Relaxed structures from a DFT study of Co substituting for Si at the Σ9 (221)[1-10] symmetric tilt grain boundary in fluorite CoSi2

They can include metastable forms and reference structures, such as a clean host or a free molecule. Learned potentials proposed many of the starting structures, and made any amorphous part.

A periodic cell (85 Co and 167 Si atoms, net moment 1.4 μB), relaxed in r2SCAN with the first 42 atoms held:
252
Lattice="11.276 0 0 0 11.276 0 0 0 24.9794" pbc="T T T"
Si 0.94 6.16 0.242
Si 4.698 6.16 0.242
Si 8.457 6.16 0.242
Co 2.819 4.987 0.597
Co 6.578 4.987 0.597
Co 10.336 4.987 0.597
Si 0.94 3.656 0.816
Si 4.698 3.656 0.816
Si 8.457 3.656 0.816
Si 2.819 9.243 1.074
Si 6.578 9.243 1.074
Si 10.336 9.243 1.074
Co 0.94 8.095 1.354
Co 4.698 8.095 1.354
Co 8.457 8.095 1.354
Si 2.819 6.859 1.876
Si 6.578 6.859 1.876
Si 10.336 6.859 1.876
Si 0.94 1.265 1.994
Si 4.698 1.265 1.994
Si 8.457 1.265 1.994
Si 0.94 6.903 22.986
Si 4.698 6.903 22.986
Si 8.457 6.903 22.986
Si 2.819 1.221 23.104
Si 6.578 1.221 23.104
Si 10.336 1.221 23.104
Co 0.94 2.457 23.626
Co 4.698 2.457 23.626
Co 8.457 2.457 23.626
Si 2.819 3.605 23.905
Si 6.578 3.605 23.905
Si 10.336 3.605 23.905
Si 0.94 9.294 24.164
Si 4.698 9.294 24.164
Si 8.457 9.294 24.164
Co 2.819 10.625 24.382
Co 6.578 10.625 24.382
Co 10.336 10.625 24.382
Si 0.94 0.522 24.738
Si 4.698 0.522 24.738
Si 8.457 0.522 24.738
Co 2.82 0.003 2.101
Co 6.578 0.002 2.104
Co 10.339 0.002 2.104
Si 2.819 4.38 2.749
Si 6.578 4.373 2.745
Si 10.336 4.374 2.747
Si 0.942 9.979 2.711
Si 4.699 9.979 2.712
Si 8.458 9.98 2.715
Co 0.941 3.13 3.112
Co 4.699 3.131 3.112
Co 8.457 3.129 3.112
Si 2.821 1.868 3.574
Si 6.578 1.864 3.581
Si 10.338 1.866 3.579
Si 0.939 7.483 3.612
Si 4.7 7.485 3.613
Si 8.458 7.485 3.614
Co 6.581 6.246 4.074
Co 10.334 6.247 4.076
Co 2.82 6.254 4.083
Si 2.823 10.65 4.404
Si 6.581 10.653 4.41
Si 10.337 10.653 4.409
Si 0.941 4.987 4.516
Si 4.699 4.986 4.516
Si 8.459 4.979 4.52
Co 0.943 9.401 4.871
Co 4.703 9.401 4.875
Co 8.46 9.403 4.881
Si 0.943 2.511 5.359
Si 4.706 2.509 5.358
Si 8.457 2.499 5.358
Si 2.823 8.139 5.39
Si 6.582 8.137 5.369
Si 10.34 8.137 5.374
Co 2.827 1.247 5.758
Co 6.581 1.242 5.771
Co 10.338 1.248 5.768
Si 0.946 0 6.191
Si 4.702 11.267 6.214
Si 8.462 11.265 6.226
Si 2.824 5.619 6.282
Si 6.588 5.583 6.266
Si 10.335 5.587 6.268
Co 0.947 4.346 6.746
Co 4.7 4.342 6.745
Co 8.463 4.316 6.752
Si 0.939 8.743 7.074
Si 4.712 8.739 7.075
Si 8.463 8.734 7.086
Si 2.824 3.079 7.165
Si 6.576 3.07 7.184
Si 10.35 3.073 7.187
Co 2.825 7.506 7.624
Co 6.582 7.469 7.573
Co 10.347 7.471 7.581
Si 2.83 0.615 7.978
Si 6.58 0.609 7.997
Si 10.341 0.621 7.995
Si 8.464 6.214 8.047
Si 0.952 6.225 8.06
Si 4.705 6.223 8.051
Co 0.942 10.642 8.368
Co 4.705 10.62 8.402
Co 8.468 10.63 8.424
Si 6.602 9.376 8.823
Si 10.329 9.377 8.828
Si 0.963 3.727 8.938
Si 4.69 3.721 8.941
Si 8.463 3.672 8.95
Si 2.825 9.412 8.868
Co 2.819 2.419 9.442
Co 6.539 2.423 9.468
Co 10.392 2.428 9.478
Si 6.584 6.853 9.731
Si 10.35 6.861 9.742
Si 8.462 1.209 9.791
Si 2.845 6.935 9.764
Si 0.974 1.154 9.87
Si 4.675 1.152 9.856
Co 8.465 5.586 10.307
Co 1.005 5.634 10.379
Co 4.66 5.648 10.365
Si 2.835 4.303 10.523
Si 6.559 4.363 10.502
Si 10.372 4.374 10.5
Si 0.913 9.988 10.455
Si 4.755 9.959 10.521
Si 8.468 9.966 10.603
Co 6.584 8.729 11.051
Co 10.397 8.755 11.076
Si 1.038 7.654 11.325
Si 8.481 7.6 11.374
Si 4.641 7.679 11.405
Co 2.799 9.138 11.381
Si 6.5 1.801 11.714
Si 10.387 1.837 11.715
Si 2.813 1.878 11.692
Co 8.463 0.531 11.937
Co 4.406 0.266 12.03
Co 1.279 0.166 12.085
Si 6.545 10.625 12.23
Si 10.368 10.654 12.216
Si 6.553 5.046 12.738
Si 2.799 5.128 12.708
Si 10.395 5.064 12.732
Co 8.446 6.208 13.053
Co 4.695 6.279 13.066
Co 0.973 6.377 13.111
Si 10.244 7.494 13.313
Si 6.594 7.582 13.28
Si 2.894 7.666 13.27
Co 0.696 9.033 13.287
Si 2.896 10.281 13.425
Si 0.988 1.865 13.534
Si 4.656 1.892 13.538
Si 8.467 1.99 13.561
Co 6.525 3.067 13.806
Co 10.419 3.08 13.795
Co 2.803 3.156 13.77
Si 8.465 4.328 14.317
Si 0.963 4.412 14.322
Si 4.686 4.38 14.32
Si 6.578 10.051 14.493
Si 10.352 10.141 14.573
Co 8.475 0.021 14.679
Co 1.127 11.157 14.717
Co 4.593 11.187 14.709
Si 6.542 1.245 15.22
Si 2.841 1.328 15.242
Si 10.403 1.276 15.222
Si 8.484 6.903 15.193
Si 4.648 6.999 15.18
Si 1.015 6.955 15.255
Co 2.777 8.573 15.335
Co 6.601 8.133 15.582
Co 10.393 8.173 15.565
Si 2.832 3.786 16.061
Si 6.565 3.791 16.064
Si 10.379 3.794 16.066
Si 4.755 9.398 16.112
Si 8.465 9.39 16.064
Si 0.904 9.438 16.202
Co 8.479 5.007 16.501
Co 0.99 5.065 16.518
Co 4.674 5.088 16.495
Si 4.698 0.632 16.948
Si 8.464 0.651 16.931
Si 2.837 6.366 16.934
Si 0.972 0.646 16.96
Si 6.599 6.273 16.966
Si 10.345 6.284 16.96
Co 2.837 1.919 17.396
Co 6.57 1.899 17.371
Co 10.365 1.901 17.37
Si 2.821 8.815 17.817
Si 6.593 8.757 17.843
Si 8.465 3.141 17.858
Si 0.953 3.181 17.868
Si 4.709 3.191 17.854
Si 10.337 8.769 17.857
Co 8.465 10.027 18.248
Co 0.937 10.047 18.331
Co 4.708 10.019 18.279
Si 2.833 0.023 18.723
Si 6.584 0.015 18.709
Si 10.332 0.026 18.716
Si 8.464 5.642 18.716
Si 0.946 5.651 18.741
Si 4.708 5.653 18.733
Co 2.824 6.934 19.15
Co 6.586 6.897 19.196
Co 10.341 6.903 19.19
Si 2.827 2.545 19.607
Si 6.582 2.53 19.587
Si 10.343 2.532 19.589
Si 0.938 8.171 19.638
Si 4.713 8.166 19.63
Si 8.459 8.168 19.623
Co 0.942 3.796 20.091
Co 4.707 3.798 20.084
Co 8.461 3.786 20.081
Si 2.823 5.053 20.538
Si 8.459 10.647 20.476
Si 0.942 10.659 20.526
Si 4.703 10.652 20.493
Si 6.586 5.035 20.56
Si 10.336 5.037 20.558
Co 2.825 0.646 20.912
Co 6.581 0.64 20.904
Co 10.333 0.644 20.909
Si 0.939 1.878 21.362
Si 4.705 1.88 21.36
Si 8.455 1.874 21.361
Si 2.822 7.513 21.379
Si 6.581 7.509 21.395
Si 10.338 7.508 21.394
Co 0.941 8.772 21.877
Co 4.702 8.773 21.869
Co 8.458 8.774 21.866
Si 2.822 10.023 22.233
Si 6.58 10.026 22.229
Si 10.334 10.026 22.231
Si 4.701 4.349 22.257
Si 8.458 4.346 22.256
Si 0.941 4.351 22.26
Co 2.821 5.64 22.848
Co 6.58 5.64 22.872
Co 10.335 5.64 22.869

A periodic cell (84 Co and 168 Si atoms), relaxed in r2SCAN with the first 42 atoms held:
252
Lattice="11.276 0 0 0 11.276 0 0 0 24.9794" pbc="T T T"
Si 0.94 6.16 0.242
Si 4.698 6.16 0.242
Si 8.457 6.16 0.242
Co 2.819 4.987 0.597
Co 6.578 4.987 0.597
Co 10.336 4.987 0.597
Si 0.94 3.656 0.816
Si 4.698 3.656 0.816
Si 8.457 3.656 0.816
Si 2.819 9.243 1.074
Si 6.578 9.243 1.074
Si 10.336 9.243 1.074
Co 0.94 8.095 1.354
Co 4.698 8.095 1.354
Co 8.457 8.095 1.354
Si 2.819 6.859 1.876
Si 6.578 6.859 1.876
Si 10.336 6.859 1.876
Si 0.94 1.265 1.994
Si 4.698 1.265 1.994
Si 8.457 1.265 1.994
Si 0.94 6.903 22.986
Si 4.698 6.903 22.986
Si 8.457 6.903 22.986
Si 2.819 1.221 23.104
Si 6.578 1.221 23.104
Si 10.336 1.221 23.104
Co 0.94 2.457 23.626
Co 4.698 2.457 23.626
Co 8.457 2.457 23.626
Si 2.819 3.605 23.905
Si 6.578 3.605 23.905
Si 10.336 3.605 23.905
Si 0.94 9.294 24.164
Si 4.698 9.294 24.164
Si 8.457 9.294 24.164
Co 2.819 10.625 24.382
Co 6.578 10.625 24.382
Co 10.336 10.625 24.382
Si 0.94 0.522 24.738
Si 4.698 0.522 24.738
Si 8.457 0.522 24.738
Co 2.816 0.008 2.093
Co 6.575 0.005 2.105
Co 10.334 0.008 2.095
Si 0.932 9.989 2.705
Si 4.691 9.989 2.713
Si 8.45 9.989 2.715
Si 2.808 4.398 2.755
Si 6.566 4.394 2.752
Si 10.322 4.396 2.755
Co 0.929 3.144 3.104
Co 4.69 3.143 3.106
Co 8.444 3.143 3.11
Si 2.811 1.885 3.561
Si 6.568 1.878 3.578
Si 10.325 1.883 3.567
Si 0.921 7.51 3.614
Si 4.682 7.514 3.616
Si 8.44 7.515 3.619
Co 2.802 6.285 4.083
Co 6.56 6.281 4.075
Co 10.315 6.282 4.082
Si 2.801 10.677 4.402
Si 6.559 10.68 4.415
Si 10.314 10.681 4.406
Si 0.919 5.019 4.496
Si 4.679 5.016 4.497
Si 8.436 5.015 4.505
Co 0.916 9.427 4.867
Co 4.677 9.43 4.881
Co 8.438 9.434 4.886
Si 8.423 2.549 5.363
Si 0.911 2.551 5.354
Si 4.677 2.55 5.358
Si 2.794 8.172 5.396
Si 6.557 8.172 5.383
Si 10.312 8.171 5.395
Co 2.798 1.285 5.746
Co 6.55 1.276 5.775
Co 10.303 1.286 5.757
Si 0.913 0.037 6.178
Si 4.669 0.023 6.228
Si 8.428 0.022 6.235
Si 2.782 5.684 6.289
Si 6.543 5.66 6.274
Si 10.294 5.675 6.288
Co 0.9 4.41 6.718
Co 4.657 4.41 6.722
Co 8.414 4.404 6.735
Si 2.779 3.142 7.119
Si 6.532 3.138 7.145
Si 10.293 3.146 7.13
Si 0.898 8.801 7.074
Si 4.673 8.794 7.088
Si 8.417 8.803 7.103
Co 6.541 7.539 7.601
Co 2.776 7.571 7.642
Co 10.299 7.562 7.632
Si 2.794 0.675 7.961
Si 6.526 0.662 8.003
Si 10.29 0.679 7.978
Si 0.899 6.295 8.055
Si 4.657 6.295 8.056
Si 8.422 6.292 8.075
Co 0.909 10.697 8.351
Co 4.655 10.659 8.434
Co 8.424 10.678 8.45
Si 0.88 3.814 8.908
Si 4.617 3.815 8.915
Si 8.376 3.802 8.932
Si 6.545 9.433 8.886
Si 2.784 9.461 8.9
Si 10.293 9.454 8.912
Co 2.75 2.52 9.374
Co 6.466 2.535 9.41
Co 10.273 2.546 9.387
Si 0.861 1.301 9.73
Si 8.383 1.313 9.72
Si 4.602 1.254 9.788
Si 2.776 7.022 9.806
Si 6.532 6.962 9.775
Si 10.301 7.006 9.809
Co 0.907 5.715 10.322
Co 4.605 5.729 10.335
Co 8.414 5.699 10.357
Si 0.923 10.149 10.429
Si 2.753 4.411 10.481
Si 6.492 4.456 10.489
Si 10.296 4.45 10.476
Si 4.671 10.023 10.6
Si 8.405 10.076 10.639
Co 6.561 8.815 11.155
Co 10.41 8.921 11.294
Si 0.973 7.65 11.465
Si 4.623 7.718 11.474
Si 8.476 7.705 11.464
Co 2.739 9.104 11.503
Si 6.31 1.939 11.643
Si 10.257 2.01 11.669
Si 2.699 2.053 11.675
Co 4.38 0.514 11.926
Co 0.82 0.626 11.899
Co 8.217 0.738 11.862
Si 6.371 10.769 12.277
Si 9.985 10.88 12.351
Si 2.91 5.001 12.739
Si 6.68 5.049 12.741
Si 10.421 5.027 12.748
Si 0.96 9.868 12.741
Co 1.033 6.2 13.087
Co 4.772 6.215 13.055
Co 8.543 6.242 13.086
Si 6.636 7.551 13.3
Si 2.904 7.513 13.374
Si 10.421 7.505 13.37
Si 4.729 1.944 13.572
Si 1.007 1.961 13.613
Si 8.536 2.006 13.592
Co 6.619 3.094 13.826
Co 2.876 3.102 13.908
Co 10.408 3.112 13.892
Si 3.038 9.949 14.134
Si 1.006 4.354 14.387
Si 4.758 4.353 14.36
Si 8.51 4.363 14.367
Si 6.699 9.942 14.448
Si 10.412 9.916 14.525
Co 8.597 11.198 14.503
Co 1.039 11.128 14.593
Co 4.841 11.202 14.57
Si 2.905 1.155 15.189
Si 6.675 1.22 15.194
Si 10.428 1.219 15.215
Si 1.022 6.849 15.238
Si 8.525 6.837 15.243
Si 4.768 6.851 15.213
Co 2.9 8.139 15.578
Co 6.65 8.09 15.593
Co 10.403 8.078 15.642
Si 4.765 9.371 16.048
Si 2.881 3.733 16.125
Si 6.633 3.728 16.091
Si 10.402 3.743 16.125
Si 1.044 9.339 16.114
Si 8.521 9.347 16.082
Co 4.758 4.975 16.55
Co 1.008 4.979 16.576
Co 8.507 4.961 16.561
Si 1.009 0.554 16.917
Si 4.769 0.562 16.879
Si 8.528 0.567 16.888
Si 6.633 6.233 16.992
Si 10.389 6.218 17.014
Si 2.886 6.254 16.98
Co 2.881 1.804 17.363
Co 6.648 1.816 17.359
Co 10.4 1.814 17.373
Si 2.878 8.727 17.835
Si 6.624 8.717 17.837
Si 0.999 3.081 17.878
Si 4.756 3.08 17.863
Si 8.514 3.083 17.881
Si 10.39 8.716 17.864
Co 8.502 9.99 18.249
Co 0.988 9.983 18.282
Co 4.753 9.989 18.253
Si 4.739 5.616 18.747
Si 2.871 11.23 18.72
Si 6.623 11.241 18.718
Si 10.382 11.235 18.726
Si 0.983 5.623 18.763
Si 8.494 5.615 18.753
Co 2.863 6.875 19.21
Co 6.614 6.871 19.213
Co 10.372 6.865 19.229
Si 2.855 2.489 19.581
Si 6.614 2.488 19.577
Si 10.372 2.489 19.587
Si 0.977 8.13 19.636
Si 4.738 8.14 19.625
Si 8.49 8.139 19.626
Co 4.73 3.749 20.081
Co 8.488 3.749 20.092
Co 0.972 3.751 20.09
Si 0.964 10.627 20.49
Si 4.724 10.626 20.475
Si 8.48 10.625 20.474
Si 2.849 5.005 20.561
Si 6.604 5.002 20.563
Si 10.363 4.999 20.573
Co 2.843 0.615 20.908
Co 6.599 0.615 20.907
Co 10.357 0.614 20.912
Si 0.96 1.845 21.367
Si 4.719 1.847 21.366
Si 8.475 1.845 21.369
Si 2.834 7.498 21.399
Si 6.591 7.497 21.4
Si 10.349 7.499 21.407
Co 0.954 8.765 21.873
Co 4.712 8.767 21.867
Co 8.469 8.767 21.867
Si 2.834 10.01 22.236
Si 6.591 10.012 22.235
Si 10.349 10.009 22.236
Si 0.951 4.338 22.258
Si 4.71 4.336 22.253
Si 8.467 4.338 22.258
Co 2.825 5.634 22.866
Co 6.582 5.635 22.868
Co 10.341 5.636 22.875

A periodic cell (85 Co and 167 Si atoms), relaxed in r2SCAN with the first 42 atoms held:
252
Lattice="11.276 0 0 0 11.276 0 0 0 24.9794" pbc="T T T"
Si 0.94 6.16 0.242
Si 4.698 6.16 0.242
Si 8.457 6.16 0.242
Co 2.819 4.987 0.597
Co 6.578 4.987 0.597
Co 10.336 4.987 0.597
Si 0.94 3.656 0.816
Si 4.698 3.656 0.816
Si 8.457 3.656 0.816
Si 2.819 9.243 1.074
Si 6.578 9.243 1.074
Si 10.336 9.243 1.074
Co 0.94 8.095 1.354
Co 4.698 8.095 1.354
Co 8.457 8.095 1.354
Si 2.819 6.859 1.876
Si 6.578 6.859 1.876
Si 10.336 6.859 1.876
Si 0.94 1.265 1.994
Si 4.698 1.265 1.994
Si 8.457 1.265 1.994
Si 0.94 6.903 22.986
Si 4.698 6.903 22.986
Si 8.457 6.903 22.986
Si 2.819 1.221 23.104
Si 6.578 1.221 23.104
Si 10.336 1.221 23.104
Co 0.94 2.457 23.626
Co 4.698 2.457 23.626
Co 8.457 2.457 23.626
Si 2.819 3.605 23.905
Si 6.578 3.605 23.905
Si 10.336 3.605 23.905
Si 0.94 9.294 24.164
Si 4.698 9.294 24.164
Si 8.457 9.294 24.164
Co 2.819 10.625 24.382
Co 6.578 10.625 24.382
Co 10.336 10.625 24.382
Si 0.94 0.522 24.738
Si 4.698 0.522 24.738
Si 8.457 0.522 24.738
Co 10.336 -0.001 2.106
Co 2.821 11.274 2.107
Co 6.578 11.272 2.113
Si 2.819 4.37 2.746
Si 6.578 4.366 2.746
Si 10.337 4.37 2.746
Si 0.94 9.98 2.708
Si 4.7 9.974 2.726
Si 8.457 9.975 2.726
Co 0.941 3.124 3.111
Co 4.698 3.123 3.118
Co 8.459 3.123 3.119
Si 2.821 1.853 3.588
Si 6.579 1.854 3.586
Si 10.337 1.853 3.588
Si 0.941 7.475 3.608
Si 4.701 7.478 3.61
Si 8.455 7.479 3.61
Co 2.823 6.247 4.079
Co 6.579 6.245 4.077
Co 10.334 6.247 4.08
Si 2.823 10.636 4.408
Si 6.58 10.633 4.417
Si 10.338 10.636 4.408
Si 0.941 4.977 4.503
Si 4.702 4.977 4.51
Si 8.455 4.977 4.511
Co 0.943 9.388 4.865
Co 4.699 9.381 4.896
Co 8.464 9.381 4.896
Si 0.943 2.475 5.343
Si 4.699 2.486 5.365
Si 8.463 2.487 5.365
Si 2.825 8.12 5.39
Si 6.581 8.121 5.389
Si 10.337 8.12 5.391
Co 2.818 1.212 5.781
Co 6.582 1.221 5.773
Co 10.346 1.212 5.781
Si 0.945 11.235 6.243
Si 4.706 11.243 6.245
Si 8.459 11.243 6.245
Si 2.826 5.589 6.268
Si 6.582 5.583 6.263
Si 10.338 5.59 6.268
Co 0.944 4.305 6.714
Co 4.701 4.338 6.741
Co 8.464 4.339 6.741
Si 0.945 8.732 7.016
Si 2.827 3.063 7.145
Si 10.338 3.063 7.145
Si 4.705 8.71 7.104
Si 8.461 8.71 7.105
Si 6.583 3.067 7.154
Co 6.583 7.446 7.599
Co 2.795 7.459 7.633
Co 10.373 7.46 7.633
Si 2.816 0.576 8.002
Si 6.585 0.582 7.995
Si 10.355 0.577 8.002
Si 0.946 6.116 8.029
Si 4.703 6.2 8.086
Si 8.465 6.2 8.086
Co 4.708 10.597 8.443
Co 8.463 10.599 8.443
Co 0.948 10.523 8.458
Si 0.947 3.715 8.927
Si 4.708 3.697 8.932
Si 8.461 3.697 8.932
Si 2.892 9.38 8.88
Si 6.586 9.367 8.855
Si 10.28 9.382 8.878
Co 0.946 8.09 9.303
Co 2.814 2.434 9.393
Co 6.586 2.421 9.401
Co 10.358 2.434 9.392
Si 0.949 1.165 9.77
Si 4.702 1.187 9.782
Si 8.472 1.187 9.783
Si 2.876 6.784 9.791
Si 6.585 6.844 9.768
Si 10.294 6.784 9.791
Co 0.946 5.626 10.361
Co 4.726 5.55 10.421
Co 8.443 5.551 10.422
Si 2.818 4.288 10.528
Si 6.585 4.265 10.547
Si 10.351 4.287 10.528
Si 4.645 9.949 10.638
Si 8.528 9.95 10.638
Si 0.949 10.014 10.693
Co 2.67 8.613 11.136
Co 10.504 8.615 11.134
Co 6.587 8.764 11.068
Si 4.699 7.619 11.39
Si 8.476 7.62 11.391
Si 2.817 1.892 11.675
Si 6.588 1.856 11.684
Si 10.36 1.892 11.675
Co 4.673 0.534 11.931
Co 8.501 0.534 11.933
Co 0.949 0.583 11.94
Si 6.587 10.657 12.233
Si 2.81 10.59 12.26
Si 10.364 10.59 12.26
Si 10.383 5.26 12.65
Si 6.598 5.156 12.713
Si 2.814 5.258 12.651
Co 0.958 6.62 12.767
Co 4.733 6.331 13.12
Co 8.46 6.331 13.12
Si 2.874 7.711 13.335
Si 6.595 7.674 13.306
Si 10.315 7.712 13.333
Si 4.685 2.049 13.519
Si 0.955 2.074 13.536
Si 8.504 2.051 13.52
Co 2.808 3.284 13.744
Co 10.379 3.285 13.745
Co 6.593 3.182 13.777
Si 0.956 4.599 14.2
Si 4.722 4.438 14.335
Si 8.463 4.438 14.335
Si 2.84 10.124 14.54
Si 6.594 10.111 14.507
Si 10.347 10.126 14.54
Co 0.955 0.089 14.664
Co 4.71 0.093 14.688
Co 8.475 0.095 14.69
Si 0.955 7.006 15.081
Si 2.829 1.389 15.188
Si 6.591 1.355 15.217
Si 10.356 1.389 15.188
Si 4.718 6.955 15.249
Si 8.47 6.956 15.248
Co 2.838 8.202 15.606
Co 6.593 8.201 15.601
Co 10.348 8.203 15.605
Si 2.823 3.839 16.038
Si 10.361 3.839 16.038
Si 6.592 3.813 16.067
Si 0.954 9.46 16.072
Si 4.718 9.463 16.079
Si 8.465 9.463 16.079
Co 0.953 5.106 16.427
Co 4.707 5.045 16.535
Co 8.474 5.045 16.535
Si 0.952 0.688 16.922
Si 4.707 0.682 16.935
Si 8.473 0.683 16.936
Si 2.832 6.326 16.966
Si 6.59 6.314 16.981
Si 10.348 6.326 16.966
Co 6.588 1.932 17.387
Co 2.825 1.953 17.363
Co 10.353 1.954 17.363
Si 0.95 3.226 17.829
Si 4.709 3.18 17.874
Si 8.466 3.18 17.875
Si 2.828 8.797 17.855
Si 6.588 8.796 17.856
Si 10.349 8.797 17.854
Co 0.949 10.068 18.261
Co 4.705 10.062 18.268
Co 8.47 10.062 18.268
Si 6.586 0.043 18.707
Si 2.826 0.057 18.695
Si 10.347 0.058 18.695
Si 0.949 5.674 18.689
Si 4.706 5.672 18.74
Si 8.466 5.672 18.741
Co 2.824 6.922 19.2
Co 6.586 6.925 19.208
Co 10.348 6.922 19.2
Si 6.584 2.546 19.602
Si 2.823 2.552 19.586
Si 10.345 2.552 19.587
Si 0.946 8.195 19.614
Si 4.702 8.192 19.618
Si 8.467 8.192 19.618
Co 0.945 3.817 20.069
Co 4.705 3.806 20.094
Co 8.461 3.806 20.094
Si 0.943 10.665 20.485
Si 4.7 10.662 20.488
Si 8.462 10.662 20.488
Si 2.823 5.054 20.558
Si 6.582 5.053 20.565
Si 10.341 5.054 20.559
Co 6.581 0.649 20.908
Co 2.82 0.657 20.9
Co 10.341 0.656 20.9
Si 0.942 1.895 21.35
Si 4.699 1.885 21.36
Si 8.46 1.885 21.36
Si 2.82 7.519 21.399
Si 6.58 7.521 21.403
Si 10.34 7.519 21.399
Co 0.941 8.783 21.868
Co 4.698 8.781 21.87
Co 8.46 8.781 21.87
Si 2.819 10.038 22.224
Si 6.578 10.032 22.228
Si 10.338 10.038 22.225
Si 0.942 4.353 22.253
Si 4.699 4.354 22.264
Si 8.46 4.354 22.264
Co 2.819 5.644 22.874
Co 6.579 5.646 22.88
Co 10.338 5.644 22.874
